Relaxed surfaces of ErZrRu2 (Fm-3m)

Miller indices refer to the conventional cell with roughly a = 6.6 Å. A slab's termination, or an adsorbate's site, needn't be the most stable one. Unless it was free, the lattice is the bulk crystal's, which may come from another functional.

A (110) slab (4 Er, 8 Ru and 4 Zr atoms), relaxed in RPBE:
16
Lattice="4.7208 0 0 0 6.6762 0 0 0 22.3612" pbc="T T F"
Er 0 0 7.411
Ru 2.36 1.719 7.795
Zr 0 3.338 7.839
Ru 2.36 4.957 7.795
Zr 2.36 0 9.862
Ru 0 1.659 9.938
Ru 0 5.017 9.938
Er 2.36 3.338 10.101
Er 0 0 12.26
Ru 2.36 1.679 12.423
Ru 2.36 4.997 12.423
Zr 0 3.338 12.499
Zr 2.36 0 14.522
Ru 0 1.619 14.566
Ru 0 5.057 14.566
Er 2.36 3.338 14.95

A (110) slab with N added as an adsorbate (8 Er, 1 N, 16 Ru and 8 Zr atoms), relaxed in RPBE with the first 16 atoms held:
33
Lattice="4.7208 6.6762 0 -4.7208 6.6762 0 0 0 22.3612" pbc="T T F"
Er 0 0 6.161
Er 0 6.676 6.161
Ru -2.36 4.957 6.545
Ru 2.36 4.957 6.545
Ru -2.36 8.395 6.545
Ru 2.36 8.395 6.545
Zr 0 3.338 6.589
Zr 0 10.014 6.589
Zr -2.36 6.676 8.612
Zr 2.36 6.676 8.612
Ru 0 1.659 8.688
Ru 0 5.017 8.688
Ru 0 8.335 8.688
Ru 0 11.693 8.688
Er -2.36 3.338 8.851
Er 2.36 3.338 8.851
Er 0 6.698 10.99
Er 0 13.33 10.99
Zr 0 3.338 11.169
Ru -2.332 4.998 11.213
Ru 2.332 4.998 11.213
Ru -2.388 8.354 11.213
Ru 2.388 8.354 11.213
Zr 0 10.014 11.255
Zr -2.361 6.676 13.324
Zr 2.361 6.676 13.324
Ru 0 8.18 13.313
Ru 0 11.848 13.313
Ru 0 1.741 13.403
Ru 0 4.935 13.403
Er -2.218 10.014 13.774
Er 2.218 10.014 13.774
N 0 3.338 14.4

A (110) slab with N added as an adsorbate (8 Er, 1 N, 16 Ru and 8 Zr atoms), relaxed in RPBE with the first 16 atoms held:
33
Lattice="4.7208 6.6762 0 -4.7208 6.6762 0 0 0 22.3612" pbc="T T F"
Er 0 0 6.161
Er 0 6.676 6.161
Ru -2.36 4.957 6.545
Ru 2.36 4.957 6.545
Ru -2.36 8.395 6.545
Ru 2.36 8.395 6.545
Zr 0 3.338 6.589
Zr 0 10.014 6.589
Zr -2.36 6.676 8.612
Zr 2.36 6.676 8.612
Ru 0 1.659 8.688
Ru 0 5.017 8.688
Ru 0 8.335 8.688
Ru 0 11.693 8.688
Er -2.36 3.338 8.851
Er 2.36 3.338 8.851
Er 0 0 10.993
Er -0.003 6.676 11.01
Zr -0.001 3.392 11.189
Ru -2.389 4.981 11.219
Ru 2.386 4.98 11.22
Ru -2.389 8.372 11.219
Ru 2.386 8.372 11.22
Zr -0.001 9.96 11.189
Ru -0.005 5.015 13.31
Zr 2.292 6.676 13.348
Ru -0.005 8.338 13.31
Ru -0.004 1.529 13.409
Zr -2.296 6.676 13.352
Ru -0.004 11.824 13.409
Er 2.356 3.339 13.711
Er 2.356 10.013 13.711
N -4.691 6.676 14.471
